Relaxed surfaces of BeSnAsP (Cc)

Miller indices refer to the conventional cell with roughly a = 7.8 Å, b = 7.8 Å, c = 6.8 Å, beta = 124.9°. A slab's termination, or an adsorbate's site, needn't be the most stable one. Unless it was free, the lattice is the bulk crystal's, which may come from another functional.

A (110) slab (6 As, 6 Be, 6 P and 6 Sn atoms), relaxed in r2SCAN with the first 10 atoms held:
24
Lattice="5.5132 0 0 -2.7405 6.1726 0 0 0 28.6787" pbc="T T F"
As 3.477 0.404 11.657
Be -0.641 2.162 12.081
P -1.754 3.974 12.626
Be -0.732 5.816 13.229
P 0.716 1.375 13.613
Sn 2.11 3.321 14.43
As 0.427 5.193 15.096
Sn 4.901 0.866 15.704
As 3.472 2.85 16.598
Be -0.645 4.608 17.022
P 3.529 1.578 7.41
Be 4.87 0.162 7.873
Be -1.057 3.12 8.514
P -1.989 5.075 8.67
Sn 2.195 0.894 9.44
As 0.441 2.728 10.104
Sn 2.149 4.58 10.809
P 0.978 0.252 17.486
Be 1.926 2.087 18.116
P 0.69 3.813 18.615
Sn 2.178 5.798 19.386
As 3.006 1.366 19.97
Sn -0.466 3.377 20.955
As -1.348 6.09 21.223

A (010) slab (6 As, 6 Be, 6 P and 6 Sn atoms), relaxed in r2SCAN:
24
Lattice="6.7536 0 0 -2.2792 6.3893 0 0 0 24.4427" pbc="T T F"
As 4.585 4.107 7.031
P 2.143 0.519 7.31
Sn 2.394 2.9 7.704
Be -2.08 6.237 7.831
Be 3.302 0.074 9.142
P 5.423 0.638 9.09
Sn 5.511 3.162 9.294
As 1.119 4.217 9.518
As 2.287 0.969 11.018
Sn 4.359 6.36 11.224
Be 2.179 3.234 11.342
P 4.289 3.834 11.424
P 0.912 3.834 13.019
Be 5.556 3.234 13.101
Sn 0.982 6.36 13.219
As 5.664 0.969 13.425
As 4.496 4.217 14.925
Sn 2.134 3.162 15.149
Be 6.679 0.074 15.3
P 2.047 0.638 15.353
Be 1.297 6.237 16.612
Sn -0.983 2.9 16.739
P 5.52 0.519 17.133
As 1.208 4.107 17.412

A (100) slab (8 As, 8 Be, 8 P and 8 Sn atoms), relaxed in r2SCAN with the first 16 atoms held:
32
Lattice="6.7536 0 0 0 7.7935 0 0 0 24.872" pbc="T T F"
Sn 2.179 1.005 10.335
Sn 5.556 6.789 10.335
Be 5.613 2.992 10.41
Be 2.236 4.802 10.41
P 0.967 3.119 11.011
P 4.344 4.675 11.011
As 4.572 1.185 11.343
As 1.196 6.609 11.343
Sn 1.04 2.892 13.529
Sn 4.416 4.902 13.529
Be 4.473 0.905 13.605
Be 1.096 6.888 13.605
P 6.581 0.778 14.205
P 3.204 7.016 14.205
As 3.433 2.712 14.537
As 0.056 5.081 14.537
Sn 3.522 2.916 6.829
Sn 0.145 4.877 6.829
P 2.213 0.842 7.826
Be 0.072 0.902 7.77
Be 3.448 6.891 7.77
P 5.59 6.952 7.826
As 5.827 2.81 8.19
As 2.45 4.984 8.19
Sn 6 0.911 16.711
P 4.487 3.051 16.747
P 1.11 4.743 16.747
Sn 2.623 6.883 16.711
Be 2.356 2.931 16.91
Be 5.733 4.862 16.91
As 1.517 1.159 17.926
As 4.894 6.634 17.926

A (20-1) slab (6 As, 6 Be, 6 P and 6 Sn atoms), relaxed in r2SCAN with the first 8 atoms held:
24
Lattice="6.7667 0 0 -2.2787 6.3715 0 0 0 24.4332" pbc="T T F"
P 0.652 3.356 11.04
Sn 0.563 0.832 11.188
Be 2.752 3.935 11.283
As 2.658 6.212 11.443
P 3.802 3.04 12.99
Sn -0.619 3.973 13.138
Be 3.963 0.868 13.233
As 1.788 0.189 13.393
P 5.123 0.164 7.112
As 0.213 3.088 7.227
Sn 2.454 4.136 7.673
Be 0.246 0.93 7.808
P -0.712 6.207 9.079
Sn 3.901 0.785 9.225
Be -0.492 4.023 9.266
As 4.096 3.352 9.497
P 5.218 0.167 14.944
Sn 2.791 4.025 15.107
Be 0.544 0.749 15.254
As 0.401 3.022 15.343
Be -0.882 4.258 16.638
Sn 3.58 0.942 16.669
P -0.866 6.305 17.118
As 3.936 3.411 17.386

A (021) slab (8 As, 8 Be, 8 P and 8 Sn atoms), relaxed in r2SCAN with the first 16 atoms held:
32
Lattice="6.7667 0 0 -0.03 7.8001 0 0 0 24.8598" pbc="T T F"
Be 3.963 5.847 10.326
Sn 3.919 1.852 10.406
Sn 0.563 3.803 10.355
Be 0.493 7.797 10.439
As 1.788 6.006 11.004
P 5.16 7.553 11.018
P 1.573 1.702 11.338
As 4.937 4.055 11.348
Be 1.734 1.938 13.511
Sn 5.071 7.694 13.541
Be 5.031 3.888 13.625
Sn 1.66 5.744 13.591
As 6.326 2.097 14.19
P 2.931 3.644 14.203
As 2.708 0.146 14.534
P 6.081 5.593 14.524
Sn 5.915 5.76 6.84
Sn 2.585 7.616 6.901
Be 6.154 1.948 7.767
As 3.926 2.021 7.803
P 0.543 3.726 7.841
Be 2.678 3.867 7.8
As 0.293 0.012 8.209
P 3.702 5.659 8.219
Sn 3.532 3.673 16.708
As 5.095 5.895 16.735
Sn 0.138 1.94 16.758
P 1.659 7.62 16.776
Be 3.81 0.019 16.898
Be 0.532 5.758 16.974
P 4.658 1.692 17.84
As 1.306 3.967 17.995

A (221) slab (12 As, 12 Be, 12 P and 12 Sn atoms), relaxed in r2SCAN with the first 16 atoms held:
48
Lattice="5.5132 0 0 0.0274 15.5943 0 0 0 24.4672" pbc="T T F"
P 3.493 5.142 11.052
P 3.764 1.439 11.249
Be 4.786 3.377 11.236
Sn 4.887 7.246 11.21
As 3.205 9.232 11.249
Sn 4.937 11.175 11.241
Be 4.905 15.142 11.306
As 3.509 13.34 11.46
P 0.748 14.881 13.007
Sn 2.114 1.391 13.166
As 0.432 3.377 13.204
Sn 2.165 5.321 13.197
P 1.018 11.178 13.204
Be 2.041 13.117 13.192
Be 2.132 9.287 13.261
As 0.736 7.486 13.416
P 3.414 1.211 7.066
As 3.109 5.382 7.152
As 3.29 9.583 7.245
P 3.689 13.139 7.206
Sn 4.545 3.327 7.682
Sn 4.55 7.477 7.706
Be 4.501 15.019 7.7
Be 4.597 11.319 7.815
P 0.767 10.975 9.098
Be 2.074 9.234 9.218
Sn 2.208 13.064 9.168
Sn 2.166 1.366 9.28
Be 2.145 5.424 9.319
P 1.021 7.304 9.259
As 0.486 15.024 9.306
As 0.808 3.597 9.511
P 3.555 9.024 14.954
Sn 4.893 11.186 15.144
As 3.235 13.171 15.139
P 3.766 5.321 15.193
Be 4.8 7.242 15.184
Sn 4.989 15.105 15.239
Be 4.892 3.435 15.267
As 3.486 1.657 15.381
Be 1.707 1.342 16.689
Sn 1.752 5.095 16.701
Sn 1.826 9.238 16.733
Be 1.768 13.248 16.757
P 0.519 3.076 17.131
As 0.368 7.209 17.309
P 0.888 15.079 17.254
As 0.645 11.398 17.466

A (31-1) slab (20 As, 20 Be, 20 P and 20 Sn atoms), relaxed in r2SCAN with the first 30 atoms held:
80
Lattice="10.3126 0 0 -0.0258 13.5334 0 0 0 26.4213" pbc="T T F"
As 10.2 0.466 11.348
As 10.187 7.232 11.348
Be 9.503 5.056 11.455
Be 9.49 11.822 11.455
As 3.877 6.35 11.82
As 3.864 13.117 11.82
Sn 2.866 3.955 11.959
Sn 2.853 10.722 11.959
P 7.4 5.213 12.053
P 7.387 11.98 12.053
Sn 6.597 2.866 12.543
Sn 6.584 9.632 12.543
P 0.475 3.862 12.776
P 0.462 10.628 12.776
Be 0.034 1.761 13.22
Be 0.021 8.528 13.22
As 4.298 2.733 13.757
As 4.285 9.5 13.757
Be 3.613 0.556 13.865
Be 3.6 7.323 13.865
As 8.3 1.851 14.23
As 8.287 8.618 14.23
Sn 7.276 6.222 14.369
Sn 7.263 12.989 14.369
P 1.51 0.714 14.462
P 1.497 7.481 14.462
Sn 0.694 5.133 14.952
Sn 0.681 11.9 14.952
P 4.885 6.129 15.186
P 4.872 12.896 15.186
P 9.694 7.025 7.5
Sn 8.324 12.365 7.534
Sn 4.526 0.094 7.636
P 1.423 6.21 7.91
P 2.048 12.939 7.933
Sn 8.072 5.263 8.329
As 5.567 5.176 8.654
Be 1.374 4.275 8.818
Be 1.637 11.079 8.839
As 5.961 11.786 8.811
Sn 8.662 1.248 9.357
Be 5.146 3.115 9.379
Be 5.175 9.826 9.418
As 9.786 10.966 9.355
As 9.695 3.686 9.468
Sn 8.896 8.52 9.522
P 2.974 3.018 9.599
P 3.041 9.682 9.627
Sn 2.16 0.608 10.113
Sn 2.145 7.318 10.09
P 6.441 8.346 10.305
P 6.329 1.603 10.366
Be 5.919 6.224 10.733
Be 5.873 13.012 10.79
Be 4.57 3.968 15.648
Be 4.398 10.827 15.598
As 8.683 11.631 16.076
As 8.713 4.942 16.234
Be 7.974 2.678 16.318
Be 7.938 9.405 16.347
As 2.49 4.087 16.534
As 2.304 10.864 16.697
Sn 1.458 1.735 16.818
Sn 1.152 8.465 16.83
P 5.878 9.899 16.883
P 5.896 2.729 17.012
Sn 5.07 7.452 17.444
Sn 5.054 0.257 17.512
P 9.438 1.69 17.735
Be 8.406 6.61 17.736
P 9.196 8.536 17.842
Be 2.433 5.64 17.962
Be 1.499 12.472 17.995
P 9.641 13.099 17.995
Be 7.947 11.985 18.248
As 5.947 11.415 18.731
As 2.749 0.584 18.754
As 2.746 7.536 18.753
Sn 6.711 3.705 19.249
As 6.692 6.345 19.153

A (10-1) slab (8 As, 8 Be, 8 P and 8 Sn atoms), relaxed in r2SCAN with the first 16 atoms held:
32
Lattice="6.7836 0 0 0 7.7935 0 0 0 24.8151" pbc="T T F"
P 0.147 0.778 10.321
P 3.539 3.119 10.321
As 6.695 5.081 10.648
As 3.303 6.609 10.648
Sn 4.583 1.005 11.235
Sn 1.191 2.892 11.235
Be 4.531 4.802 11.314
Be 1.139 6.888 11.314
P 4.673 4.675 13.501
P 1.282 7.016 13.501
As 4.438 1.185 13.828
As 1.046 2.712 13.828
Sn 2.326 4.902 14.416
Sn 5.718 6.789 14.416
Be 2.274 0.905 14.495
Be 5.666 2.992 14.495
P 1.486 4.736 6.914
P 4.878 6.954 6.914
Be 5.655 0.86 7.847
Be 2.264 3.037 7.847
As 1.065 1.068 8.082
As 4.457 2.829 8.082
Sn 6.072 5.028 8.082
Sn 2.68 6.663 8.082
P 2.547 0.881 16.603
P 5.939 3.016 16.603
Be 0.095 4.833 17.043
As 2.317 4.979 17.024
As 5.709 6.711 17.024
Be 3.487 6.857 17.043
Sn 0.319 1.083 17.945
Sn 3.711 2.814 17.945

A (11-1) slab (12 As, 12 Be, 12 P and 12 Sn atoms), relaxed in r2SCAN with the first 22 atoms held:
48
Lattice="6.7667 0 0 -2.3087 10.085 0 0 0 29.0638" pbc="T T F"
As 4.937 3.035 11.728
As 0.399 8.078 11.728
Be 1.734 0.028 12.068
Be 3.963 5.071 12.068
As 1.788 4.765 12.694
As 4.017 9.807 12.694
Be 5.031 1.468 13.387
Be 0.493 6.51 13.387
P 2.931 0.913 13.682
P 5.16 5.956 13.682
Sn 1.66 2.927 14.534
Sn 3.889 7.97 14.534
P 6.081 2.221 15.162
P 1.543 7.264 15.162
Sn 5.071 4.471 15.727
Sn 0.533 9.513 15.727
As 2.678 4.039 16.656
As -1.86 9.082 16.656
Be 6.242 1.032 16.996
Be 1.704 6.074 16.996
As 4.067 0.726 17.622
As -0.471 5.769 17.622
As 3.851 3.55 7.477
As -0.417 8.852 7.675
Be 5.782 4.2 7.962
Be 2.883 5.103 8.724
P 2.815 9.904 8.654
Be 0.535 0.064 8.795
P 0.693 4.999 8.8
Sn 3.985 1.91 9.525
Sn -0.626 7.112 9.537
P 1.616 1.238 10.222
P 3.826 6.285 10.229
Sn 2.772 8.546 10.773
Sn 0.562 3.444 10.852
Be 2.686 2.473 18.3
Be 5.028 7.473 18.266
P 2.965 6.906 18.623
P 0.618 1.893 18.728
Sn 1.783 8.952 19.462
Sn -0.647 4.039 19.557
P -0.565 8.059 20.006
P 3.671 3.319 20.08
Sn 2.72 5.696 20.881
Sn 0.921 0.466 20.962
Be 3.844 1.55 21.146
As -0.109 6.131 21.343
As 2.772 9.946 21.689

A (11-1) slab (12 As, 12 Be, 12 P and 12 Sn atoms), relaxed in r2SCAN with the first 22 atoms held:
48
Lattice="6.7667 0 0 -2.3087 10.085 0 0 0 29.0638" pbc="T T F"
As 4.937 3.035 11.728
As 0.399 8.078 11.728
Be 1.734 0.028 12.068
Be 3.963 5.071 12.068
As 1.788 4.765 12.694
As 4.017 9.807 12.694
Be 5.031 1.468 13.387
Be 0.493 6.51 13.387
P 2.931 0.913 13.682
P 5.16 5.956 13.682
Sn 1.66 2.927 14.534
Sn 3.889 7.97 14.534
P 6.081 2.221 15.162
P 1.543 7.264 15.162
Sn 5.071 4.471 15.727
Sn 0.533 9.513 15.727
As 2.678 4.039 16.656
As -1.86 9.082 16.656
Be 6.242 1.032 16.996
Be 1.704 6.074 16.996
As 4.067 0.726 17.622
As -0.471 5.769 17.622
As 3.85 3.551 7.476
As -0.395 8.856 7.674
Be 5.782 4.2 7.962
Be 2.883 5.105 8.723
P 2.808 9.903 8.652
Be 0.541 0.058 8.788
P 0.693 4.999 8.801
Sn 3.981 1.913 9.525
Sn -0.622 7.113 9.538
P 1.613 1.238 10.223
P 3.827 6.288 10.228
Sn 2.772 8.547 10.773
Sn 0.561 3.444 10.853
Be 2.69 2.464 18.302
Be 5.012 7.47 18.263
P 2.957 6.888 18.636
P 0.621 1.892 18.741
Sn 1.768 8.941 19.459
Sn -0.631 4.047 19.556
P 3.692 3.341 20.048
P -0.582 8.046 20.004
Sn 2.807 5.724 20.943
Sn 0.864 0.433 20.984
Be 4.036 1.607 21.094
As -0.133 6.14 21.35
As 2.737 9.913 21.702

A (22-1) slab (8 As, 8 Be, 8 P and 8 Sn atoms), relaxed in r2SCAN with the first 12 atoms held:
32
Lattice="5.5132 0 0 0.0368 11.0641 0 0 0 25.2125" pbc="T T F"
P 3.493 4.14 10.916
As 0.432 1.37 11.191
P 1.023 6.905 11.193
As 3.514 9.667 11.488
Sn 4.887 5.515 12.516
Sn 2.165 2.749 12.559
Be 2.046 8.284 12.555
Be 4.909 11.05 12.653
P 0.753 9.662 13.672
P 3.759 1.363 13.95
As 3.205 6.893 13.947
As 0.736 4.125 14.245
P 0.752 9.646 8.121
Be 4.836 0.083 8.171
P 3.441 1.528 8.276
As 3.874 6.162 8.46
As 0.024 4.571 9.004
Be 4.624 2.582 9.709
Sn 2.144 11.052 9.725
Sn 4.945 8.236 9.757
Be 2.039 5.486 9.88
Sn 2.1 0.01 15.322
Be 4.771 2.697 15.344
Sn 4.894 8.308 15.313
Be 2.185 5.5 15.363
P 3.584 4.185 16.455
P 0.874 6.729 16.644
As 0.353 1.247 16.824
Be 2.169 8.179 17.121
As 3.593 9.728 17.108
Sn 1.474 3.403 17.534
Sn 4.942 5.379 18.396
